LiLaZnSb2 (P3m1)

This crystal was built from LiLaZnAs2 (P3m1; itself a constructed crystal) by replacing As by Sb.

How was it computed?
Structure relaxed by r2SCAN in the program VASP. Relaxed separately: PBEsol (VASP).

Computing times, on virtual CPUs of a shared Intel Xeon server
Method | k-points | One run
r2SCAN (VASP) | 7×7×4 | 3.8 min on 2 CPUs
PBEsol (VASP) | 7×7×4 | 59 s on 1 CPU
rSCAN (VASP) | 7×7×4 | 5 min on 1 CPU
PBE0 (VASP) | 4×4×2 | 4.7 min on 1 CPU
HSE06 (VASP) | 4×4×2 | 4.9 min on 1 CPU
One run is the wall time to compute the 5-atom cell from scratch, at fixed geometry with those k-points, plus any analysis of its bands, orbitals and charges, which differs between methods.

Spin-orbit coupling is left out of the properties listed below, though the crystal holds Sb. For the thermal conductivity, force constants were fitted to randomly displaced supercells, with k-meshes of their own, for the phonons' Boltzmann equation with three-phonon, four-phonon and isotope scattering. The crystal is perfect, ordered and at its 0 K volume, and conduction and scattering by electrons are left out. With r2SCAN or PBEsol, half of about 90 measured crystals came within a fifth and nine in ten within a factor of 2, not counting the softest and most anharmonic, for which no value is given. Where no program gave Born charges under r2SCAN, PBEsol's were used, which in eleven tests changed a value by up to 4%. A learned potential lacks long-range dipole forces, and is typically 10 to 25% from DFT.

Where are the atoms?
The crystal is trigonal (P3m1). Its primitive cell in POSCAR format:
LiLaZnSb2
1.0
4.565 0 0
-2.2825 3.9534 0
0 0 7.4374
Li Zn Sb La
1 1 2 1
Direct
0 0 0.004
0.6667 0.3333 0.7526
0 0 0.6292
0.6667 0.3333 0.1144
0.3333 0.6667 0.3651

What does the calculation predict?
Property | r2SCAN | PBEsol
Band gap (eV) | 0.52 | 0.18
Formation energy (eV/atom) | −0.870 | −0.694
Volume per atom (Å³) | 26.85 | 25.86
Mean lattice thermal conductivity at 300 K (W/(m K)) | 4.53 | 4.57

In r2SCAN the gap is indirect; the valence edge is mainly Sb p and La f; the conduction edge is mainly La d. PBE0 typically makes a semiconductor's gap 0.5 eV too wide. The hybrid PBE0 in the program VASP disagrees on the band gap, giving 1.18 eV. The machine-learned potential PET-OMat-S disagrees on the mean lattice thermal conductivity at 300 K, giving 3.02 W/(m K). PBEsol in the program GPAW has no result, as it didn't converge within the allowed steps. TASK in the program GPAW has no result, as it didn't converge within the allowed steps.

What is known of its stability?
At 0 K, PBEsol finds no imaginary vibration at the zone centre.